Relaxed crystal structures

Rb2K2CdP2 (R-3m), relaxed in r2SCAN+rVV10:
{"group": "R-3m", "cell": {"a": 5.828, "c": 26.727}, "sites": [["Rb", "6c", 0, 0, 0.3917], ["K", "6c", 0, 0, 0.2084], ["Cd", "3a", 0, 0, 0], ["P", "6c", 0, 0, 0.0895]]}

Cs2K2CdP2 (R-3m), relaxed in r2SCAN+rVV10:
{"group": "R-3m", "cell": {"a": 5.769, "c": 29.145}, "sites": [["K", "6c", 0, 0, 0.3858], ["Cs", "6c", 0, 0, 0.2057], ["Cd", "3a", 0, 0, 0], ["P", "6c", 0, 0, 0.0819]]}

K2Na2CdP2 (R-3m), relaxed in r2SCAN+rVV10:
{"group": "R-3m", "cell": {"a": 5.438, "c": 25.185}, "sites": [["K", "6c", 0, 0, 0.4001], ["Na", "6c", 0, 0, 0.2065], ["Cd", "3a", 0, 0, 0], ["P", "6c", 0, 0, 0.0949]]}

Rb2K2MgP2 (R-3m), relaxed in r2SCAN+rVV10:
{"group": "R-3m", "cell": {"a": 5.762, "c": 27.897}, "sites": [["K", "6c", 0, 0, 0.3954], ["Rb", "6c", 0, 0, 0.2081], ["Mg", "3a", 0, 0, 0], ["P", "6c", 0, 0, 0.0852]]}

K2Na2BeP2 (R-3m), relaxed in r2SCAN+rVV10:
{"group": "R-3m", "cell": {"a": 5.346, "c": 23.134}, "sites": [["K", "6c", 0, 0, 0.3819], ["Na", "6c", 0, 0, 0.2069], ["Be", "3a", 0, 0, 0], ["P", "6c", 0, 0, 0.0855]]}

Cs2K2CdP2 (R-3m), relaxed in r2SCAN+rVV10:
{"group": "R-3m", "cell": {"a": 6.034, "c": 26.531}, "sites": [["Cs", "6c", 0, 0, 0.3886], ["K", "6c", 0, 0, 0.2086], ["Cd", "3a", 0, 0, 0], ["P", "6c", 0, 0, 0.0902]]}

Rb2K2CdP2 (R-3m), relaxed in r2SCAN+rVV10:
{"group": "R-3m", "cell": {"a": 5.715, "c": 27.899}, "sites": [["K", "6c", 0, 0, 0.3892], ["Rb", "6c", 0, 0, 0.2072], ["Cd", "3a", 0, 0, 0], ["P", "6c", 0, 0, 0.0856]]}
